Relaxed structures: R-3m KLaO2(0001) on Ama2 Sr2SnS4(010)

12 cells of KLaO2(0001) on 2 of Sr2SnS4(010), with [11-20] along [001]; the film is strained by +3.9% and −1.8% in the plane and −0.5% along its normal. The learned potential PET-MAD placed the film on the substrate, for up to three pairs of terminations. DFT then relaxed up to 6 Å on each side of the interface, with the rest of the substrate held and the rest of the film rigid, and the same atoms of each slab alone.

The interface (36 K, 36 La, 72 O, 64 S, 16 Sn and 32 Sr atoms), relaxed in r2SCAN+rVV10:
256
Lattice="7.2748 0 0 0 19.9885 0 0 0 51.84" pbc="T T F"
Sr 0.208 0.11 6.624
Sr 0.208 10.104 6.624
S 5.874 2.491 6.741
S 1.167 7.399 6.671
S 5.874 12.485 6.741
S 1.167 17.393 6.671
Sr 3.696 7.238 8.151
Sr 3.696 17.232 8.151
S 2.452 0.713 8.34
Sn 4.101 2.502 8.317
S 2.452 10.707 8.34
Sn 4.101 12.496 8.317
S 2.704 4.449 8.377
S 2.704 14.443 8.377
Sn 0.107 7.332 8.843
S 5.862 9.205 8.784
Sn 0.107 17.326 8.843
S 5.862 19.199 8.784
S 5.97 5.468 9.085
S 5.97 15.463 9.085
Sr 0.353 2.994 9.262
Sr 0.353 12.988 9.262
S 5.095 2.353 10.526
S 1.844 7.452 10.525
S 5.095 12.347 10.526
S 1.844 17.446 10.525
Sr 3.577 9.965 11.185
Sr 3.577 19.959 11.185
Sr 3.781 4.912 11.269
Sr 3.781 14.906 11.269
S 1.905 2.499 11.838
S 1.905 12.493 11.838
S 4.982 7.496 11.925
S 4.982 17.49 11.925
Sr 0.284 7.496 13.17
Sr 0.284 17.49 13.17
S 6.074 0.548 13.539
Sn 0.196 2.499 13.509
S 6.074 4.449 13.539
S 6.074 10.543 13.539
Sn 0.196 12.493 13.509
S 6.074 14.443 13.539
S 2.436 5.546 14.032
S 2.436 9.446 14.032
S 2.436 15.54 14.032
S 2.436 19.44 14.032
Sn 3.834 7.496 14.063
Sn 3.834 17.49 14.063
Sr 3.922 2.499 14.402
Sr 3.922 12.493 14.402
S 1.344 2.499 15.647
S 1.344 12.493 15.647
S 5.542 7.496 15.734
S 5.542 17.49 15.734
Sr 7.27 0 16.368
Sr 7.27 4.997 16.368
Sr 7.27 9.994 16.368
Sr 7.27 14.991 16.368
S 5.542 2.499 17.001
S 5.542 12.493 17.001
S 1.344 7.496 17.088
S 1.344 17.49 17.088
Sr 3.922 7.496 18.333
Sr 3.922 17.49 18.333
S 2.436 0.548 18.703
Sn 3.834 2.499 18.673
S 2.436 4.449 18.703
S 2.436 10.543 18.703
Sn 3.834 12.493 18.673
S 2.436 14.443 18.703
S 6.074 5.546 19.196
Sn 0.196 7.496 19.226
S 6.074 9.446 19.196
S 6.074 15.54 19.196
Sn 0.196 17.49 19.226
S 6.074 19.44 19.196
Sr 0.284 2.499 19.566
Sr 0.284 12.493 19.566
S 4.982 2.499 20.81
S 4.982 12.493 20.81
S 1.905 7.496 20.898
S 1.905 17.49 20.898
Sr 3.534 5.062 21.426
Sr 3.692 19.889 21.402
Sr 3.791 9.915 21.455
Sr 3.654 15.003 21.561
S 5.22 7.371 22.098
S 5.225 17.463 22.088
S 1.867 2.551 22.166
S 1.754 12.56 22.191
Sr 0.412 7.436 23.643
Sr 0.444 17.796 23.557
S 6.049 10.529 23.815
Sn 0.086 12.532 23.978
Sr 4.171 2.535 24.086
S 6.401 0.615 24.17
Sn 0.586 2.507 24.239
S 2.634 9.353 24.245
S 5.754 14.295 24.169
Sn 4.202 7.498 24.274
S 2.514 15.745 24.316
Sn 4.177 17.472 24.264
S 2.861 19.5 24.266
S 2.734 5.592 24.412
Sr 3.664 12.261 24.44
S 6.44 4.412 24.517
S 5.866 17.503 25.931
S 5.791 7.511 26.03
S 2.094 2.463 26.113
S 1.286 12.621 26.068
K 4.643 0.169 27.013
K 6.707 10.264 26.997
K 0.981 19.501 26.959
K 4.598 4.887 27.24
K 2.946 8.828 27.302
K 3.039 15.082 27.329
Sr 0.963 5.093 27.424
Sr 6.674 14.999 27.406
O 2.722 6.276 28.786
O 1.014 16.201 28.846
O 6.678 6.169 29.011
O 4.771 9.79 29.033
O 4.903 16.139 28.986
O 2.915 19.744 29.016
O 6.552 19.804 29.048
O 1.124 9.723 29.088
O 6.565 13.258 29.13
O 1.063 3.369 29.155
O 4.742 3.132 29.262
O 2.969 13.19 29.29
La 1.108 0.944 30.104
La 4.795 7.577 30.071
La 2.949 10.947 30.125
La 2.939 17.573 30.083
La 6.564 17.562 30.1
La 4.745 0.924 30.233
La 1.117 7.555 30.212
La 6.576 10.916 30.21
La 2.917 4.226 30.344
La 6.539 4.215 30.427
La 1.143 14.212 30.376
La 4.773 14.224 30.417
O 2.994 8.591 31.289
O 6.526 8.633 31.325
O 1.15 18.645 31.251
O 4.721 18.598 31.303
O 2.89 1.994 31.444
O 4.711 5.495 31.416
O 2.921 15.476 31.442
O 6.587 1.926 31.476
O 1.129 5.4 31.536
O 4.787 11.925 31.478
O 1.106 11.961 31.46
O 6.615 15.433 31.503
K 1.118 3.107 33.287
K 4.755 3.107 33.287
K 2.937 6.439 33.287
K 6.574 6.439 33.287
K 1.118 9.77 33.287
K 4.755 9.77 33.287
K 2.937 13.101 33.287
K 6.574 13.101 33.287
K 1.118 16.433 33.287
K 4.755 16.433 33.287
K 2.937 19.764 33.287
K 6.574 19.764 33.287
O 1.118 0.881 35.17
O 4.755 0.881 35.17
O 2.936 4.213 35.17
O 6.574 4.213 35.17
O 1.118 7.544 35.17
O 4.755 7.544 35.17
O 2.936 10.876 35.17
O 6.574 10.876 35.17
O 1.118 14.207 35.17
O 4.755 14.207 35.17
O 2.936 17.538 35.17
O 6.574 17.538 35.17
La 2.937 1.997 36.353
La 6.574 1.997 36.353
La 1.118 5.329 36.353
La 4.755 5.329 36.353
La 2.937 8.66 36.353
La 6.574 8.66 36.353
La 1.118 11.991 36.353
La 4.755 11.991 36.353
La 2.937 15.323 36.353
La 6.574 15.323 36.353
La 1.118 18.654 36.353
La 4.755 18.654 36.353
O 1.119 3.113 37.538
O 4.756 3.113 37.538
O 2.938 6.444 37.538
O 6.575 6.444 37.538
O 1.119 9.776 37.538
O 4.756 9.776 37.538
O 2.938 13.107 37.538
O 6.575 13.107 37.538
O 1.119 16.439 37.538
O 4.756 16.439 37.538
O 2.938 19.77 37.538
O 6.575 19.77 37.538
K 1.118 0.886 39.419
K 4.755 0.886 39.419
K 2.937 4.218 39.419
K 6.574 4.218 39.419
K 1.118 7.549 39.419
K 4.755 7.549 39.419
K 2.937 10.881 39.419
K 6.574 10.881 39.419
K 1.118 14.212 39.419
K 4.755 14.212 39.419
K 2.937 17.543 39.419
K 6.574 17.543 39.419
O 1.12 5.268 41.244
O 4.757 5.268 41.244
O 1.12 11.931 41.244
O 4.757 11.931 41.244
O 1.12 18.593 41.244
O 4.757 18.593 41.244
O 2.94 2.052 41.319
O 6.577 2.052 41.319
O 2.94 8.715 41.319
O 6.577 8.715 41.319
O 2.94 15.377 41.319
O 6.577 15.377 41.319
La 2.938 6.44 42.359
La 6.576 6.44 42.359
La 2.938 13.103 42.359
La 6.576 13.103 42.359
La 2.938 19.766 42.359
La 6.576 19.766 42.359
La 1.118 3.068 42.611
La 4.755 3.068 42.611
La 1.118 9.731 42.611
La 4.755 9.731 42.611
La 1.118 16.393 42.611
La 4.755 16.393 42.611
O 1.124 0.808 43.54
O 4.761 0.808 43.54
O 1.124 7.471 43.54
O 4.761 7.471 43.54
O 1.124 14.134 43.54
O 4.761 14.134 43.54
O 2.939 4.347 43.721
O 6.577 4.347 43.721
O 2.939 11.01 43.721
O 6.577 11.01 43.721
O 2.939 17.673 43.721
O 6.577 17.673 43.721
K 1.122 5.515 45.268
K 4.759 5.515 45.268
K 1.122 12.178 45.268
K 4.759 12.178 45.268
K 1.122 18.84 45.268
K 4.759 18.84 45.268

The strained slab of R-3m KLaO2(0001) alone (36 K, 36 La and 72 O atoms), relaxed in r2SCAN+rVV10:
144
Lattice="7.2748 0 0 0 19.9885 0 0 0 32" pbc="T T F"
K 1.153 5.203 7.118
K 4.79 5.201 7.118
K 1.153 11.864 7.118
K 4.791 11.863 7.118
K 1.154 18.526 7.117
K 4.79 18.527 7.118
O 2.972 6.349 8.604
O 6.609 6.348 8.604
O 2.972 13.011 8.604
O 6.609 13.011 8.604
O 2.971 19.674 8.604
O 6.609 19.674 8.604
O 1.153 3.263 8.807
O 4.79 3.263 8.808
O 1.153 9.926 8.808
O 4.79 9.926 8.808
O 1.153 16.589 8.807
O 4.79 16.589 8.807
La 1.152 0.994 9.739
La 4.79 0.994 9.739
La 1.152 7.657 9.74
La 4.79 7.657 9.739
La 1.153 14.32 9.739
La 4.79 14.32 9.739
La 2.971 4.282 10.007
La 6.609 4.283 10.007
La 2.971 10.946 10.007
La 6.609 10.945 10.007
La 2.971 17.608 10.007
La 6.609 17.608 10.007
O 2.971 2.002 11.014
O 6.609 2.002 11.014
O 2.971 8.665 11.014
O 6.609 8.665 11.015
O 2.971 15.328 11.014
O 6.609 15.328 11.014
O 1.152 5.479 11.098
O 4.79 5.479 11.098
O 1.153 12.142 11.098
O 4.79 12.142 11.098
O 1.153 18.805 11.098
O 4.79 18.805 11.098
K 1.152 3.17 12.934
K 4.789 3.17 12.934
K 2.97 6.502 12.934
K 6.608 6.502 12.934
K 1.152 9.833 12.934
K 4.789 9.833 12.934
K 2.97 13.164 12.934
K 6.608 13.164 12.934
K 1.152 16.496 12.934
K 4.789 16.496 12.934
K 2.97 19.827 12.934
K 6.608 19.827 12.934
O 1.151 0.944 14.817
O 4.789 0.944 14.817
O 2.97 4.276 14.817
O 6.607 4.276 14.817
O 1.151 7.607 14.817
O 4.789 7.607 14.817
O 2.97 10.939 14.817
O 6.607 10.939 14.817
O 1.151 14.27 14.817
O 4.789 14.27 14.817
O 2.97 17.601 14.817
O 6.607 17.601 14.817
La 2.97 2.06 16
La 6.608 2.06 16
La 1.152 5.391 16
La 4.789 5.391 16
La 2.97 8.723 16
La 6.608 8.723 16
La 1.152 12.054 16
La 4.789 12.054 16
La 2.97 15.386 16
La 6.608 15.386 16
La 1.152 18.717 16
La 4.789 18.717 16
O 1.153 3.176 17.185
O 4.79 3.176 17.185
O 2.971 6.507 17.185
O 6.609 6.507 17.185
O 1.153 9.839 17.185
O 4.79 9.839 17.185
O 2.971 13.17 17.185
O 6.609 13.17 17.185
O 1.153 16.501 17.185
O 4.79 16.501 17.185
O 2.971 19.833 17.185
O 6.609 19.833 17.185
K 1.152 0.949 19.067
K 4.789 0.949 19.067
K 2.97 4.281 19.067
K 6.608 4.281 19.067
K 1.152 7.612 19.067
K 4.789 7.612 19.067
K 2.97 10.944 19.067
K 6.608 10.944 19.067
K 1.152 14.275 19.067
K 4.789 14.275 19.067
K 2.97 17.606 19.067
K 6.608 17.606 19.067
O 1.154 5.33 20.891
O 4.791 5.33 20.891
O 1.154 11.993 20.891
O 4.791 11.993 20.891
O 1.154 18.656 20.891
O 4.791 18.656 20.891
O 2.974 2.115 20.966
O 6.611 2.115 20.966
O 2.974 8.777 20.966
O 6.611 8.777 20.966
O 2.974 15.44 20.966
O 6.611 15.44 20.966
La 2.972 6.503 22.006
La 6.61 6.503 22.006
La 2.972 13.166 22.006
La 6.61 13.166 22.006
La 2.972 19.829 22.006
La 6.61 19.829 22.006
La 1.151 3.131 22.258
La 4.789 3.131 22.258
La 1.151 9.794 22.258
La 4.789 9.794 22.258
La 1.151 16.456 22.258
La 4.789 16.456 22.258
O 1.158 0.871 23.187
O 4.795 0.871 23.187
O 1.158 7.534 23.187
O 4.795 7.534 23.187
O 1.158 14.197 23.187
O 4.795 14.197 23.187
O 2.973 4.41 23.368
O 6.61 4.41 23.368
O 2.973 11.073 23.368
O 6.61 11.073 23.368
O 2.973 17.736 23.368
O 6.61 17.736 23.368
K 1.156 5.577 24.915
K 4.793 5.577 24.915
K 1.156 12.24 24.915
K 4.793 12.24 24.915
K 1.156 18.903 24.915
K 4.793 18.903 24.915
